Relaxed structures from a DFT study of I on N's site in free-standing monolayer h-BN

They can include metastable forms and reference structures, such as a clean host or a free molecule. Learned potentials proposed many of the starting structures, and made any amorphous part.

A slab (B81IN80, charge -1, net moment 1 μB), relaxed in r2SCAN+rVV10:
162
Lattice="22.4948 0 0 -11.2474 19.4811 0 0 0 16" pbc="T T F"
B 1.105 1.944 6.45
N 1.163 3.469 6.414
B 2.419 4.226 6.421
N 2.458 5.702 6.387
N 4.972 5.744 6.423
B 1.223 6.445 6.42
B 3.708 6.442 6.385
B 6.222 6.475 6.44
N 1.237 7.904 6.403
N 3.729 7.902 6.36
N 6.233 7.924 6.398
B 2.484 8.63 6.374
B 4.978 8.637 6.366
B 7.483 8.655 6.421
N 2.495 10.084 6.377
N 4.993 10.09 6.353
N 7.493 10.104 6.391
B 1.248 10.808 6.428
B 3.744 10.813 6.364
B 6.243 10.826 6.362
B 8.743 10.837 6.422
N 1.254 12.257 6.446
N 3.754 12.263 6.373
N 6.255 12.276 6.353
N 8.751 12.285 6.399
B 2.505 12.984 6.418
B 5.004 12.996 6.364
B 7.506 13.016 6.367
B 10.001 13.02 6.443
N 2.509 14.431 6.446
N 5.012 14.443 6.377
N 7.518 14.466 6.361
N 10.009 14.467 6.425
B 3.761 15.16 6.427
B 6.265 15.18 6.374
B 8.772 15.214 6.387
N 6.27 16.623 6.403
N 8.788 16.666 6.388
B 7.527 17.364 6.421
B 10.047 17.438 6.423
N 10.074 18.904 6.414
B 0.118 0.236 6.451
N 3.711 3.568 6.491
B 4.958 4.297 6.495
N -0.018 5.726 6.512
N 7.48 5.764 6.506
B 8.73 6.49 6.525
N 8.736 7.937 6.48
B -0.006 8.633 6.472
B 9.986 8.665 6.514
N -0.001 10.085 6.471
N 9.991 10.112 6.482
B -1.247 10.809 6.54
B 11.241 10.84 6.527
N 11.245 12.286 6.509
B 0.006 12.979 6.516
N 0.01 14.425 6.548
B 1.26 15.15 6.516
B 11.254 15.203 6.498
N 3.763 16.604 6.471
N 11.262 16.648 6.493
B 2.512 17.321 6.539
B 5.018 17.334 6.471
N 7.529 18.798 6.512
B 12.505 0.001 6.639
B 15.011 0.007 6.607
B 17.521 0.019 6.598
B 20.039 0.056 6.609
B 3.703 2.134 6.639
N 6.225 3.594 6.578
N 8.734 3.605 6.626
B -0.027 4.263 6.608
B 7.474 4.318 6.571
B 9.984 4.328 6.628
N 9.984 5.773 6.589
B -1.253 6.462 6.598
B 11.235 6.497 6.613
N -1.254 7.916 6.552
N 11.236 7.943 6.58
B -2.498 8.642 6.608
B 12.488 8.667 6.614
N -2.498 10.091 6.593
N 12.489 10.113 6.591
B -3.746 10.815 6.64
B 13.741 10.835 6.63
N -1.244 12.256 6.557
N 13.742 12.279 6.629
B -2.492 12.979 6.622
B 12.494 13.013 6.574
N 12.497 14.457 6.581
B -1.24 15.146 6.619
N 1.261 16.594 6.556
B 0.011 17.314 6.621
B -9.994 17.372 6.64
N 2.509 18.763 6.592
N 5.015 18.773 6.551
N 2.468 1.406 6.674
N 4.983 1.431 6.712
N 7.491 1.438 6.698
N 9.995 1.442 6.681
N 12.498 1.445 6.668
N 15.001 1.448 6.673
N 17.506 1.454 6.713
B 6.227 2.152 6.666
B 8.738 2.16 6.671
B 11.245 2.164 6.673
B 13.75 2.167 6.686
B 16.257 2.169 6.727
N 11.239 3.609 6.665
N 13.741 3.611 6.711
B 12.49 4.331 6.683
B 14.995 4.331 6.749
N -2.504 5.758 6.714
N 12.487 5.777 6.669
N 14.988 5.777 6.744
B 13.739 6.498 6.695
B 18.747 6.482 6.728
N -3.751 7.93 6.674
N 13.737 7.943 6.67
N 16.24 7.94 6.713
B 14.991 8.663 6.685
B 17.496 8.654 6.688
N -5 10.1 6.67
N 14.991 10.108 6.667
B -6.25 10.825 6.675
N -6.249 12.269 6.683
N -3.744 12.26 6.652
B -7.5 12.998 6.672
B -4.994 12.984 6.685
N -7.498 14.439 6.699
N -4.991 14.425 6.714
N -2.489 14.423 6.652
B -3.74 15.146 6.703
B -8.748 15.177 6.667
B -6.242 15.151 6.732
N -8.745 16.615 6.713
N -3.737 16.588 6.731
N -1.238 16.59 6.651
B -2.49 17.311 6.703
N -9.982 18.805 6.675
N -2.491 18.755 6.714
N 0.008 18.758 6.651
B -8.721 19.466 6.742
B -3.745 19.476 6.732
B -1.245 19.479 6.685
N 16.242 3.612 6.786
B 17.499 4.327 6.835
N 17.49 5.773 6.787
B 16.244 6.494 6.75
N -6.236 16.587 6.77
B -7.488 17.314 6.772
B -4.989 17.311 6.764
N -7.474 18.745 6.798
N -4.986 18.752 6.77
B -6.241 19.473 6.771
N 20.009 1.452 6.912
B 18.765 2.166 6.853
N -1.25 3.591 6.912
N 18.741 3.61 6.91
B -2.491 4.311 6.853
B 21.219 2.179 7.327
I -0.835 1.926 9.647

A slab (B81IN80, charge -1, net moment 1 μB), relaxed in HSE06:
162
Lattice="22.4557 0 0 -11.2278 19.4472 0 0 0 16" pbc="T T F"
B 0.119 0.239 6.435
B 1.1 1.938 6.436
N 1.16 3.46 6.402
B 2.413 4.217 6.41
N 2.454 5.69 6.385
N 4.964 5.734 6.417
B 1.223 6.433 6.411
B 3.701 6.43 6.388
B 6.211 6.463 6.431
N 1.236 7.889 6.395
N 3.723 7.887 6.373
N 6.223 7.91 6.405
B -0.004 8.617 6.443
B 2.481 8.614 6.379
B 4.97 8.622 6.381
B 7.47 8.64 6.421
N 0.001 10.067 6.441
N 2.493 10.065 6.382
N 4.985 10.072 6.37
N 7.48 10.087 6.402
B 1.248 10.789 6.414
B 3.739 10.794 6.375
B 6.233 10.807 6.379
B 8.728 10.819 6.421
N 1.254 12.235 6.428
N 3.749 12.241 6.38
N 6.245 12.255 6.369
N 8.736 12.264 6.405
B 2.502 12.961 6.41
B 4.997 12.973 6.375
B 7.494 12.993 6.38
B 9.983 12.998 6.431
N 2.507 14.404 6.428
N 5.005 14.417 6.382
N 7.506 14.44 6.373
N 9.991 14.442 6.417
B 3.756 15.133 6.415
B 6.256 15.153 6.38
B 8.758 15.188 6.389
N 3.758 16.574 6.443
N 6.261 16.593 6.397
N 8.774 16.638 6.386
B 5.011 17.303 6.446
B 7.516 17.333 6.413
B 10.03 17.41 6.411
N 10.059 18.873 6.404
B 12.485 0.001 6.547
B 14.986 0.006 6.537
N 3.704 3.562 6.467
N 6.215 3.587 6.529
N 8.72 3.598 6.549
B 4.949 4.289 6.469
B 7.462 4.31 6.518
B 9.968 4.32 6.544
N -0.017 5.715 6.489
N 7.467 5.753 6.474
N 9.967 5.763 6.52
B 8.715 6.479 6.484
B 11.216 6.485 6.533
N -1.25 7.902 6.502
N 8.72 7.923 6.458
N 11.217 7.929 6.514
B -2.493 8.627 6.533
B 9.969 8.65 6.477
B 12.467 8.652 6.532
N -2.493 10.073 6.516
N 9.974 10.094 6.457
N 12.469 10.095 6.518
B -3.739 10.796 6.544
B -1.243 10.79 6.484
B 11.222 10.821 6.483
B 13.718 10.816 6.541
N -1.24 12.234 6.496
N 11.226 12.265 6.473
N 13.72 12.258 6.547
B -2.487 12.956 6.539
B 0.008 12.956 6.472
B 12.474 12.991 6.517
N 0.011 14.399 6.494
N 12.476 14.432 6.529
B -1.236 15.119 6.543
B 1.259 15.123 6.473
B 11.235 15.177 6.47
N 1.26 16.565 6.497
N 11.243 16.619 6.468
B 0.012 17.284 6.541
B 2.509 17.29 6.486
N 2.506 18.73 6.519
N 5.007 18.74 6.506
N 7.518 18.765 6.492
B 17.491 0.018 6.556
B 20.005 0.057 6.594
N 2.465 1.403 6.636
N 4.976 1.427 6.649
N 7.48 1.434 6.613
N 9.979 1.439 6.579
N 12.477 1.442 6.564
N 14.975 1.446 6.583
B 3.698 2.128 6.596
B 6.218 2.147 6.599
B 8.724 2.156 6.581
B 11.226 2.16 6.568
B 13.727 2.163 6.582
B 16.229 2.165 6.642
N 11.22 3.602 6.562
N 13.718 3.605 6.598
B -0.027 4.255 6.592
B 12.469 4.323 6.576
B 14.969 4.324 6.637
N -2.5 5.748 6.649
N 12.466 5.766 6.567
N 14.963 5.767 6.626
B -1.251 6.451 6.553
B 13.716 6.486 6.586
B 16.216 6.482 6.635
B 18.715 6.471 6.639
N -3.745 7.916 6.579
N 13.715 7.929 6.565
N 16.212 7.925 6.595
B 14.966 8.648 6.573
B 17.466 8.639 6.579
N -4.991 10.082 6.56
N 14.966 10.09 6.559
B -6.238 10.806 6.565
N -6.237 12.247 6.577
N -3.736 12.238 6.554
B -7.485 12.975 6.579
B -4.984 12.961 6.583
N -7.483 14.413 6.613
N -4.98 14.399 6.616
N -2.484 14.397 6.565
B -8.731 15.15 6.599
B -6.229 15.123 6.642
B -3.732 15.119 6.61
N -8.728 16.585 6.649
N -3.728 16.558 6.639
N -1.235 16.56 6.565
B -9.974 17.341 6.596
B -2.484 17.281 6.61
N -2.485 18.721 6.616
N 0.009 18.725 6.556
N -9.962 18.772 6.636
B -3.736 19.441 6.643
B -1.241 19.444 6.585
N 17.475 1.452 6.651
N 16.214 3.606 6.684
B 17.468 4.32 6.741
N 17.459 5.763 6.682
N -6.222 16.557 6.687
B -7.472 17.283 6.698
B -4.978 17.28 6.678
N -7.457 18.711 6.729
N -4.975 18.718 6.687
B -8.703 19.43 6.69
B -6.228 19.438 6.698
B 18.731 2.163 6.803
N 18.706 3.606 6.841
B 19.968 4.305 6.802
N 19.971 1.451 6.896
N -1.251 3.587 6.895
B 21.173 2.182 7.326
I -0.866 1.942 9.631

A slab (B81IN80, charge -2), relaxed in HSE06:
162
Lattice="22.4557 0 0 -11.2278 19.4472 0 0 0 16" pbc="T T F"
B 9.988 -0.002 6.516
B 12.482 0.002 6.536
N 4.987 1.427 6.535
N 7.484 1.435 6.521
N 9.98 1.44 6.52
N 12.474 1.443 6.539
B 6.233 2.151 6.532
B 8.73 2.159 6.523
B 11.225 2.163 6.53
N 6.22 3.591 6.542
N 8.721 3.6 6.531
N 11.218 3.604 6.534
B 7.469 4.316 6.54
B 9.968 4.323 6.534
B 12.464 4.327 6.547
N 7.469 5.757 6.548
N 9.967 5.765 6.54
N 12.462 5.768 6.548
B 8.717 6.482 6.546
B 11.214 6.488 6.543
N 11.215 7.93 6.545
N 13.711 7.931 6.549
B 9.968 8.65 6.549
B 12.464 8.653 6.544
B 14.96 8.651 6.549
N -4.993 10.084 6.543
N 12.466 10.095 6.541
N 14.963 10.091 6.537
B -6.241 10.806 6.533
B -3.741 10.797 6.54
B 11.22 10.818 6.547
B 13.716 10.814 6.536
N -6.237 12.246 6.524
N -3.737 12.238 6.524
N -1.24 12.234 6.534
N 1.255 12.234 6.546
N 11.224 12.262 6.549
N 13.719 12.256 6.533
B -7.485 12.969 6.525
B -4.985 12.959 6.519
B -2.487 12.956 6.523
B 0.008 12.956 6.535
B 2.502 12.961 6.55
B 12.473 12.982 6.542
N -7.481 14.409 6.523
N -4.981 14.399 6.513
N -2.484 14.397 6.514
N 0.012 14.399 6.526
N 2.508 14.404 6.545
N 12.476 14.426 6.544
B -8.727 15.135 6.534
B -6.227 15.119 6.516
B -3.731 15.118 6.51
B -1.236 15.119 6.517
B 1.259 15.123 6.534
N -8.723 16.575 6.536
N -6.222 16.557 6.514
N -3.729 16.558 6.507
N -1.235 16.561 6.513
N 1.26 16.565 6.532
B -7.466 17.275 6.524
B -4.975 17.278 6.51
B -2.482 17.281 6.509
B 0.012 17.284 6.521
B 2.508 17.289 6.549
N -7.456 18.71 6.526
N -4.974 18.718 6.513
N -2.484 18.722 6.51
N 0.009 18.726 6.521
B -8.69 19.423 6.548
B -6.218 19.437 6.523
B -3.731 19.442 6.514
B 14.979 0.007 6.585
B 0.119 0.158 6.611
N 2.488 1.405 6.564
N 14.968 1.448 6.591
B 1.171 1.979 6.611
B 3.73 2.137 6.559
B 13.718 2.166 6.563
B 16.21 2.172 6.646
N 3.711 3.569 6.569
N 13.712 3.607 6.565
B 2.433 4.235 6.608
B 4.963 4.3 6.559
B 14.956 4.33 6.598
N 2.458 5.695 6.608
N 4.967 5.739 6.568
N 14.956 5.77 6.585
B 1.226 6.44 6.625
B 3.709 6.439 6.584
B 6.217 6.47 6.56
B 13.709 6.491 6.558
B 16.204 6.491 6.599
B 18.699 6.484 6.648
N -3.75 7.921 6.594
N -1.252 7.903 6.617
N 1.237 7.888 6.594
N 3.724 7.89 6.579
N 6.223 7.913 6.565
N 8.72 7.925 6.552
N 16.207 7.93 6.567
B -2.497 8.632 6.588
B -0.004 8.622 6.592
B 2.483 8.618 6.579
B 4.973 8.626 6.57
B 7.472 8.643 6.56
B 17.459 8.645 6.566
N -2.494 10.073 6.556
N 0.001 10.066 6.565
N 2.493 10.065 6.567
N 4.985 10.073 6.568
N 7.479 10.087 6.564
N 9.972 10.094 6.553
B -1.244 10.792 6.551
B 1.249 10.79 6.558
B 3.74 10.795 6.565
B 6.233 10.807 6.567
B 8.727 10.816 6.56
N 3.749 12.241 6.56
N 6.244 12.254 6.568
N 8.734 12.262 6.565
B 4.997 12.972 6.564
B 7.492 12.988 6.57
B 9.981 12.989 6.56
N 5.006 14.417 6.565
N 7.505 14.438 6.578
N 9.989 14.437 6.568
B 3.755 15.131 6.557
B 6.254 15.149 6.577
B 8.754 15.176 6.583
B 11.233 15.16 6.559
N 3.759 16.574 6.562
N 6.263 16.593 6.592
N 8.773 16.633 6.607
N 11.24 16.61 6.569
B -9.966 17.309 6.559
B 5.007 17.3 6.589
B 7.512 17.327 6.624
B 10.024 17.384 6.608
N 2.505 18.731 6.553
N 5.005 18.741 6.614
N -9.953 18.751 6.564
B 17.48 0.018 6.678
N 17.46 1.456 6.705
N 1.166 3.464 6.658
N 16.203 3.611 6.652
B 17.444 4.334 6.714
N -0.018 5.715 6.695
N -2.511 5.759 6.706
N 17.449 5.771 6.653
B -1.256 6.461 6.68
N 7.517 18.767 6.693
N 10.059 18.866 6.658
B 19.991 0.055 6.815
N 18.685 3.618 6.845
B -0.032 4.268 6.816
B 18.689 2.181 6.858
B 19.931 4.333 6.859
N 19.931 1.469 7.062
N -1.287 3.613 7.063
B 21.028 2.265 7.517
I -0.522 1.741 9.493

A slab (B81IN80, charge +2), relaxed in HSE06:
162
Lattice="22.4557 0 0 -11.2278 19.4472 0 0 0 16" pbc="T T F"
I 0.001 1.441 6.656
B 1.531 2.325 8.202
B 20.928 2.324 8.201
B 11.229 19.123 8.201
N 2.55 1.439 8.478
N 19.908 1.44 8.481
N -1.272 3.65 8.478
N 1.274 3.65 8.478
N -9.951 18.682 8.477
N 9.953 18.682 8.481
B 0.001 4.375 8.555
B -8.686 19.421 8.554
B 8.689 19.422 8.56
B 3.807 2.178 8.789
B 18.652 2.178 8.795
B 2.542 4.369 8.789
B 19.916 4.368 8.791
N 0.001 5.766 8.79
B 9.965 17.225 8.794
B 12.494 17.225 8.79
N -7.481 18.726 8.789
N 7.484 18.726 8.798
B 5.012 -0.002 8.918
B 17.447 -0.002 8.928
N 5.005 1.442 8.936
N 17.454 1.442 8.944
N 3.756 3.609 8.871
N 18.703 3.609 8.876
N -2.501 5.774 8.938
N 2.504 5.774 8.936
B -1.254 6.502 8.92
B 1.257 6.502 8.919
N -8.725 16.555 8.937
N 8.729 16.555 8.944
N 11.23 16.554 8.874
B -7.471 17.271 8.919
B 7.475 17.271 8.927
N -1.247 7.922 9.037
N 1.25 7.922 9.037
N -6.238 16.568 9.036
N 6.242 16.568 9.045
N -4.99 18.729 9.036
N 4.994 18.73 9.045
B 7.494 0.002 9.118
B 14.965 0.002 9.126
N 7.489 1.443 9.143
B 6.26 2.168 9.076
B 16.199 2.168 9.084
N 6.242 3.604 9.121
N 16.217 3.604 9.128
B 5.013 4.335 9.05
B 17.446 4.335 9.055
N 4.995 5.765 9.122
N 17.464 5.765 9.126
B 3.76 6.498 9.077
B 18.698 6.498 9.08
N -3.744 7.925 9.146
N 3.747 7.925 9.144
B 2.502 8.65 9.12
B -2.498 8.65 9.121
B 0.002 8.652 9.068
N 0.002 10.082 9.135
N -7.484 14.403 9.145
N 9.982 14.403 9.127
N 12.477 14.403 9.124
B -6.234 15.119 9.12
B 6.237 15.119 9.127
B 8.73 15.105 9.083
B 11.23 15.101 9.054
B 13.73 15.105 9.078
N -3.744 16.569 9.134
N 3.747 16.569 9.141
B -4.982 17.283 9.066
B 4.985 17.284 9.075
B 9.984 0.003 9.207
B 12.475 0.003 9.21
N 9.982 1.443 9.233
N 12.477 1.443 9.237
N 14.97 1.443 9.151
B 8.742 2.165 9.214
B 13.717 2.165 9.22
N 8.735 3.603 9.249
B 7.496 4.328 9.216
B 14.963 4.328 9.221
B 6.249 6.489 9.216
B 16.21 6.489 9.22
B -4.995 8.649 9.218
B 4.998 8.649 9.215
N -4.99 10.084 9.236
N -2.494 10.082 9.169
N 2.497 10.082 9.169
N 4.993 10.084 9.235
B -3.743 10.806 9.208
B -1.247 10.807 9.165
B 1.25 10.807 9.165
B 3.747 10.806 9.208
N -6.237 12.245 9.236
N -3.742 12.245 9.21
N -1.246 12.244 9.188
N 1.25 12.244 9.188
N 3.745 12.245 9.211
N 6.24 12.245 9.238
B -7.483 12.958 9.217
B -4.989 12.963 9.208
B -2.494 12.965 9.196
B 0.002 12.966 9.19
B 2.497 12.965 9.198
B 4.992 12.963 9.211
B 7.486 12.958 9.22
B 9.982 12.955 9.22
B 12.477 12.955 9.219
N -4.991 14.407 9.169
N -2.495 14.407 9.187
N 0.002 14.406 9.194
N 2.498 14.407 9.19
N 4.994 14.407 9.174
N 7.487 14.403 9.151
B -3.74 15.125 9.164
B -1.246 15.126 9.19
B 1.249 15.126 9.192
B 3.743 15.125 9.169
N -1.247 16.568 9.187
N 1.25 16.568 9.19
B -2.491 17.287 9.163
B 0.002 17.288 9.197
B 2.494 17.287 9.169
N -2.495 18.73 9.167
N 0.002 18.729 9.21
N 2.498 18.73 9.173
B 11.229 2.164 9.259
N 11.229 3.603 9.291
N 13.724 3.603 9.254
B 9.985 4.325 9.292
B 12.474 4.325 9.295
N 7.488 5.763 9.254
N 9.982 5.763 9.319
N 12.477 5.763 9.321
N 14.971 5.764 9.259
B 8.738 6.486 9.304
B 11.229 6.485 9.334
B 13.721 6.486 9.307
N 6.24 7.924 9.25
N 8.735 7.924 9.32
N 11.229 7.924 9.344
N 13.724 7.924 9.322
N 16.219 7.924 9.254
B 7.491 8.645 9.293
B 9.983 8.643 9.334
B 12.476 8.643 9.336
B 14.968 8.645 9.296
N 7.487 10.084 9.291
N 9.982 10.084 9.321
N 12.477 10.084 9.322
N 14.972 10.084 9.293
B -6.238 10.804 9.26
B 6.242 10.804 9.26
B 8.736 10.801 9.295
B 11.23 10.8 9.307
B 13.723 10.801 9.296
N 8.735 12.245 9.254
N 11.23 12.245 9.258
N 13.724 12.245 9.253

A slab (B81IN80, charge +1, net moment 1 μB), relaxed in HSE06:
162
Lattice="22.4557 0 0 -11.2278 19.4472 0 0 0 16" pbc="T T F"
I 0.12 1.502 6.698
B 1.432 2.267 8.396
N 2.527 1.455 8.756
N 1.277 3.622 8.752
B 2.511 0.02 8.941
B 0.026 4.326 8.934
B 3.781 2.18 8.975
B 21.123 2.166 9.008
N -1.21 3.566 9.04
N 3.763 3.613 9.01
B 2.531 4.345 8.972
N -9.992 18.777 9.047
B 11.189 19.371 9.01
B 5 0.009 9.111
N 19.951 1.42 9.107
N 5 1.45 9.104
B -2.488 4.312 9.134
B 5.014 4.335 9.137
N 0.013 5.748 9.06
N 2.508 5.766 9.101
B -1.237 6.476 9.142
B 1.261 6.486 9.107
B -9.985 17.298 9.143
N -7.492 18.746 9.068
N 9.958 18.728 9.111
B 8.697 19.427 9.142
B 7.49 0.006 9.224
N 7.491 1.447 9.228
N 17.462 1.437 9.225
B 6.254 2.171 9.179
B 18.69 2.161 9.174
N 6.249 3.609 9.191
N 18.726 3.593 9.179
B 7.5 4.33 9.248
B 17.467 4.322 9.222
N -2.479 5.743 9.159
N 5.002 5.769 9.192
N 17.476 5.757 9.229
B -3.735 6.476 9.206
B 3.759 6.491 9.18
B 6.252 6.49 9.249
N -3.734 7.913 9.226
N -1.24 7.911 9.194
N 1.254 7.917 9.181
N 3.75 7.924 9.232
B -4.984 8.641 9.248
B -2.489 8.639 9.225
B 0.006 8.641 9.206
B 2.502 8.644 9.227
N -2.491 10.077 9.25
N 0.003 10.077 9.247
N -7.489 14.418 9.234
N 12.476 14.417 9.234
B -8.735 15.136 9.215
B -6.239 15.133 9.231
B 11.229 15.127 9.227
N -8.742 16.59 9.169
N -6.245 16.579 9.201
N -3.747 16.572 9.246
N 8.728 16.565 9.226
N 11.227 16.581 9.185
B -7.485 17.299 9.151
B -4.99 17.293 9.209
B 7.473 17.273 9.233
B 9.969 17.266 9.178
N -4.992 18.735 9.182
N 7.472 18.719 9.205
B 6.22 19.443 9.233
B 9.981 0.004 9.281
B 12.473 0.002 9.298
B 14.962 0 9.282
N 9.984 1.444 9.286
N 12.477 1.443 9.3
N 14.97 1.441 9.28
B 8.741 2.167 9.265
B 11.231 2.165 9.298
B 13.721 2.164 9.293
B 16.21 2.163 9.255
N 8.741 3.606 9.275
N 11.234 3.605 9.302
N 13.729 3.604 9.292
N 16.225 3.601 9.253
B 9.989 4.328 9.295
B 12.481 4.326 9.3
B 14.973 4.325 9.275
N 7.495 5.768 9.267
N 9.989 5.767 9.301
N 12.483 5.766 9.299
N 14.978 5.763 9.274
B 8.744 6.489 9.292
B 11.236 6.487 9.302
B 13.729 6.486 9.287
B 16.223 6.483 9.255
N 6.246 7.927 9.278
N 8.741 7.928 9.301
N 11.236 7.928 9.3
N 13.73 7.926 9.284
N 16.225 7.922 9.258
B 5 8.647 9.269
B 7.495 8.648 9.296
B 9.989 8.648 9.301
B 12.482 8.647 9.29
B 14.976 8.646 9.271
N -4.986 10.082 9.258
N 2.498 10.081 9.264
N 4.995 10.085 9.289
N 7.492 10.087 9.301
N 9.987 10.089 9.297
N 12.481 10.089 9.284
N 14.975 10.087 9.269
B -6.234 10.806 9.263
B -3.74 10.803 9.259
B -1.245 10.801 9.259
B 1.25 10.802 9.266
B 3.746 10.803 9.285
B 6.243 10.805 9.298
B 8.739 10.806 9.297
B 11.234 10.807 9.286
B 13.728 10.808 9.272
N -6.237 12.249 9.26
N -3.743 12.245 9.268
N -1.248 12.242 9.277
N 1.248 12.241 9.287
N 3.744 12.243 9.297
N 6.24 12.245 9.299
N 8.738 12.248 9.289
N 11.232 12.251 9.273
N 13.725 12.252 9.261
B -7.484 12.971 9.253
B -4.99 12.968 9.262
B -2.495 12.965 9.275
B 0 12.963 9.287
B 2.495 12.962 9.296
B 4.99 12.962 9.298
B 7.487 12.962 9.29
B 9.984 12.965 9.273
B 12.479 12.969 9.258
N -4.994 14.412 9.253
N -2.498 14.407 9.277
N -0.002 14.404 9.294
N 2.494 14.403 9.3
N 4.989 14.403 9.294
N 7.486 14.405 9.277
N 9.983 14.412 9.253
B -3.744 15.129 9.26
B -1.249 15.126 9.286
B 1.245 15.124 9.299
B 3.739 15.122 9.297
B 6.234 15.118 9.28
B 8.73 15.117 9.254
N -1.25 16.568 9.283
N 1.245 16.566 9.299
N 3.74 16.564 9.292
N 6.233 16.562 9.266
B -2.496 17.289 9.264
B -0.002 17.287 9.293
B 2.49 17.285 9.296
B 4.982 17.282 9.275
N -2.496 18.731 9.26
N -0.001 18.729 9.294
N 2.493 18.727 9.295
N 4.985 18.725 9.267

A slab (B81IN80, charge +1, net moment 1 μB), relaxed in HSE06:
162
Lattice="22.4557 0 0 -11.2278 19.4472 0 0 0 16" pbc="T T F"
I 0.114 1.501 13.305
B 1.43 2.264 14.998
N 2.524 1.452 15.359
N 1.273 3.619 15.354
B 2.507 0.017 15.547
B 0.021 4.323 15.537
B 3.777 2.177 15.581
B 21.119 2.161 15.613
N -1.215 3.562 15.646
N 3.76 3.611 15.614
B 2.527 4.343 15.574
B 11.184 19.37 15.617
B 4.995 0.007 15.729
N 4.996 1.447 15.717
N 19.946 1.417 15.717
B 5.009 4.333 15.746
B 19.964 4.308 15.745
N 0.009 5.745 15.664
N 2.504 5.764 15.703
B 1.256 6.483 15.711
N -7.496 18.743 15.68
N 9.953 18.726 15.719
N -9.998 18.775 15.654
B 6.25 2.168 15.801
B 18.685 2.158 15.793
N 6.245 3.606 15.809
N 18.721 3.59 15.796
B 17.463 4.319 15.849
N -2.484 5.74 15.771
N 4.998 5.766 15.801
B -3.739 6.473 15.826
B -1.242 6.473 15.75
B 3.755 6.489 15.785
N -3.738 7.91 15.848
N -1.244 7.907 15.806
N 1.249 7.914 15.789
N 3.746 7.922 15.842
B -2.494 8.635 15.843
B 0.001 8.638 15.819
B 2.498 8.641 15.84
B -8.739 15.133 15.837
N -8.746 16.587 15.783
N -6.249 16.577 15.824
N 11.222 16.579 15.801
B -7.49 17.296 15.767
B -4.994 17.29 15.84
B 9.964 17.263 15.795
B 12.466 17.296 15.754
N -4.997 18.733 15.811
N 7.468 18.717 15.834
B 8.692 19.424 15.757
B 7.485 0.003 15.863
B 9.976 0.001 15.939
N 7.486 1.444 15.863
N 9.979 1.442 15.939
N 14.966 1.438 15.933
N 17.458 1.434 15.857
B 8.736 2.164 15.907
B 13.717 2.161 15.948
B 16.205 2.16 15.896
N 8.736 3.604 15.912
N 13.724 3.601 15.943
N 16.221 3.598 15.89
B 7.495 4.327 15.874
B 9.984 4.325 15.938
B 14.969 4.322 15.919
N 7.491 5.765 15.891
N 9.984 5.764 15.941
N 12.479 5.763 15.947
N 14.974 5.76 15.916
N 17.471 5.754 15.856
B 6.248 6.488 15.866
B 8.739 6.486 15.925
B 11.231 6.485 15.947
B 13.724 6.483 15.934
B 16.219 6.48 15.89
N 6.242 7.925 15.897
N 8.737 7.925 15.935
N 11.231 7.925 15.946
N 13.726 7.923 15.93
N 16.221 7.919 15.894
B -4.989 8.638 15.878
B 4.995 8.645 15.888
B 7.49 8.645 15.926
B 9.984 8.645 15.943
B 12.478 8.645 15.938
B 14.972 8.643 15.913
N -4.99 10.079 15.889
N -2.496 10.074 15.873
N -0.002 10.075 15.868
N 2.494 10.078 15.887
N 4.99 10.082 15.917
N 7.487 10.085 15.938
N 9.983 10.086 15.941
N 12.477 10.086 15.93
N 14.971 10.084 15.91
B -6.239 10.803 15.898
B -3.744 10.8 15.888
B -1.25 10.799 15.885
B 1.245 10.799 15.894
B 3.741 10.8 15.917
B 6.238 10.802 15.935
B 8.735 10.804 15.94
B 11.229 10.805 15.931
B 13.723 10.805 15.914
N -6.242 12.247 15.893
N -3.747 12.242 15.899
N -1.252 12.239 15.912
N 1.243 12.238 15.928
N 3.739 12.24 15.942
N 6.236 12.242 15.944
N 8.733 12.246 15.933
N 11.228 12.249 15.915
N 13.721 12.249 15.898
B -7.489 12.968 15.885
B -4.994 12.965 15.894
B -2.5 12.962 15.912
B -0.005 12.96 15.931
B 2.49 12.959 15.945
B 4.986 12.959 15.948
B 7.483 12.959 15.936
B 9.98 12.963 15.914
B 12.474 12.966 15.893
N -7.494 14.415 15.86
N -4.999 14.409 15.885
N -2.503 14.404 15.92
N -0.007 14.401 15.948
N 7.481 14.402 15.924
N 9.979 14.409 15.888
N 12.471 14.414 15.862
B -6.244 15.13 15.858
B -3.749 15.126 15.898
B -1.254 15.123 15.938
B 6.229 15.116 15.933
B 8.726 15.115 15.892
B 11.225 15.124 15.853
N -3.752 16.569 15.887
N -1.255 16.565 15.942
N 6.229 16.56 15.916
N 8.723 16.562 15.855
B -2.501 17.287 15.914
B 4.978 17.279 15.932
B 7.468 17.271 15.869
N -2.501 18.729 15.911
N 4.98 18.722 15.919
B 3.73 19.445 15.94
B 6.216 19.44 15.871
B 12.468 -0.001 15.964
N 12.473 1.44 15.961
B 11.226 2.162 15.953
N 11.23 3.602 15.953
B 12.476 4.323 15.95
N 2.489 14.401 15.96
N 4.985 14.4 15.952
B 1.24 15.121 15.961
B 3.735 15.119 15.959
N 1.24 16.563 15.968
N 3.735 16.562 15.958
B -0.007 17.285 15.959
B 2.486 17.283 15.965
N -0.006 18.726 15.96
N 2.488 18.724 15.962
